Relaxed crystal structures

HfNbN3 (Pnma), relaxed in HSE06:
{"group": "Pnma", "cell": {"a": 5.69, "b": 3.066, "c": 12.036}, "sites": [["Hf", "4c", 0.163, 0.25, 0.2022], ["Nb", "4c", 0.2517, 0.25, 0.9482], ["N", "4c", 0.0362, 0.25, 0.3966], ["N", "4c", 0.1368, 0.25, 0.784], ["N", "4c", 0.3691, 0.25, 0.5624]]}

ZrNbN3 (Pnma), relaxed in HSE06:
{"group": "Pnma", "cell": {"a": 5.707, "b": 3.08, "c": 12.075}, "sites": [["Zr", "4c", 0.1635, 0.25, 0.2016], ["Nb", "4c", 0.2516, 0.25, 0.9471], ["N", "4c", 0.0388, 0.25, 0.3971], ["N", "4c", 0.1367, 0.25, 0.7841], ["N", "4c", 0.3694, 0.25, 0.5621]]}

TiTaN3 (Pnma), relaxed in HSE06:
{"group": "Pnma", "cell": {"a": 5.649, "b": 2.971, "c": 11.504}, "sites": [["Ti", "4c", 0.1298, 0.25, 0.2161], ["Ta", "4c", 0.2544, 0.25, 0.9576], ["N", "4c", 0.0288, 0.25, 0.3996], ["N", "4c", 0.1678, 0.25, 0.7798], ["N", "4c", 0.3821, 0.25, 0.5739]]}

TiTaN3 (Pnma), relaxed in HSE06:
{"group": "Pnma", "cell": {"a": 5.518, "b": 2.938, "c": 11.725}, "sites": [["Ta", "4c", 0.172, 0.25, 0.1972], ["Ti", "4c", 0.2563, 0.25, 0.9458], ["N", "4c", 0.0371, 0.25, 0.3865], ["N", "4c", 0.122, 0.25, 0.7825], ["N", "4c", 0.3619, 0.25, 0.5653]]}

TiTaN3 (P21/c), relaxed in HSE06:
{"group": "P2_1/n", "cell": {"a": 5.898, "b": 11.654, "c": 5.53, "beta": 89.97}, "sites": [["Ti", "4e", 0.1249, 0.2065, 0.1556], ["Ta", "4e", 0.6233, 0.2021, 0.157], ["Ta", "4e", 0.1283, 0.9564, 0.2555], ["Ti", "4e", 0.6244, 0.9474, 0.2618], ["N", "4e", 0.124, 0.3927, 0.0261], ["N", "4e", 0.6253, 0.3943, 0.0268], ["N", "4e", 0.129, 0.7822, 0.1398], ["N", "4e", 0.6225, 0.7805, 0.1406], ["N", "4e", 0.1211, 0.5697, 0.3733], ["N", "4e", 0.6294, 0.5678, 0.3725]]}

ThTaN3 (Pnma), relaxed in HSE06:
{"group": "Pnma", "cell": {"a": 6.186, "b": 3.263, "c": 13.309}, "sites": [["Th", "4c", 0.2727, 0.25, 0.1845], ["Ta", "4c", 0.1777, 0.25, 0.9212], ["N", "4c", 0.1503, 0.25, 0.3733], ["N", "4c", 0.0441, 0.25, 0.7847], ["N", "4c", 0.3437, 0.25, 0.5445]]}

ThTaN3 (Pnma), relaxed in HSE06:
{"group": "Pnma", "cell": {"a": 5.724, "b": 8.015, "c": 5.654}, "sites": [["Th", "4c", 0.0414, 0.25, 0.4939], ["Ta", "4a", 0, 0, 0], ["N", "4c", 0.4746, 0.25, 0.5907], ["N", "8d", 0.2024, 0.5475, 0.7045]]}
